Relaxed structures: Fm-3m Pt(100) on P4/nmm CuMnAs(001)

2 cells of Pt(100) on 1 of CuMnAs(001), with [010] along [100]; the film is strained by −4.0% and −4.0% in the plane and +5.5% along its normal. The learned potential PET-MAD placed the film on the substrate, for up to three pairs of terminations. DFT then relaxed up to 6 Å on each side of the interface, with the rest of the substrate held and the rest of the film rigid, and the same atoms of each slab alone.

The interface (As4Cu4Mn4Pt12), relaxed in r2SCAN+rVV10:
24
Lattice="3.7767 0 0 0 3.7767 0 0 0 38.4" pbc="T T F"
As 0 0 7.675
Mn 1.888 1.888 8.149
Mn 0 0 10.159
As 1.888 1.888 10.633
Cu 1.888 0 12.288
Cu 0 1.888 12.288
As 0 0 13.954
Mn 1.889 1.888 14.407
Mn 0 0 16.455
As 1.889 1.888 16.881
Cu 1.889 0 18.535
Cu 0 1.888 18.535
Pt 1.889 1.888 20.449
Pt 0.001 3.776 20.376
Pt 1.89 0 22.485
Pt 0.001 1.888 22.485
Pt 1.89 1.889 24.543
Pt 0.002 0 24.565
Pt 1.89 0 26.615
Pt 0.002 1.889 26.615
Pt 1.888 1.887 28.686
Pt 3.776 3.775 28.686
Pt 3.773 1.886 30.712
Pt 1.885 3.774 30.712

The strained slab of Fm-3m Pt(100) alone (Pt12), relaxed in r2SCAN+rVV10:
12
Lattice="3.7767 0 0 0 3.7767 0 0 0 24" pbc="T T F"
Pt 0.004 0.001 6.873
Pt 1.892 1.889 6.871
Pt 1.894 0.002 8.904
Pt 0.005 1.89 8.904
Pt 0.007 0.003 10.97
Pt 1.895 1.891 10.97
Pt 1.896 0.004 13.03
Pt 0.007 1.892 13.03
Pt 0.005 0.002 15.101
Pt 1.893 1.89 15.101
Pt 1.89 0.001 17.127
Pt 0.002 1.889 17.127

The interface (As4Cu4Mn4Pt12), relaxed in r2SCAN+rVV10:
24
Lattice="3.7767 0 0 0 3.7767 0 0 0 36" pbc="T T F"
Cu 1.888 0 6.524
Cu 0 1.888 6.524
As 0 0 8.179
Mn 1.888 1.888 8.654
Mn 0 0 10.663
As 1.888 1.888 11.138
Cu 1.888 0 12.79
Cu 0 1.889 12.79
As 0 0.001 14.455
Mn 1.888 1.889 14.892
Mn 3.775 0.002 16.957
As 1.887 1.891 17.379
Pt 1.887 0.003 19.081
Pt 3.775 1.892 19.08
Pt 1.887 1.893 21.169
Pt 3.775 0.005 21.273
Pt 1.887 0.006 23.297
Pt 3.776 1.894 23.297
Pt 3.775 0.006 25.357
Pt 1.887 1.894 25.357
Pt 1.884 0.004 27.428
Pt 3.773 1.892 27.428
Pt 3.77 0.003 29.454
Pt 1.882 1.891 29.454
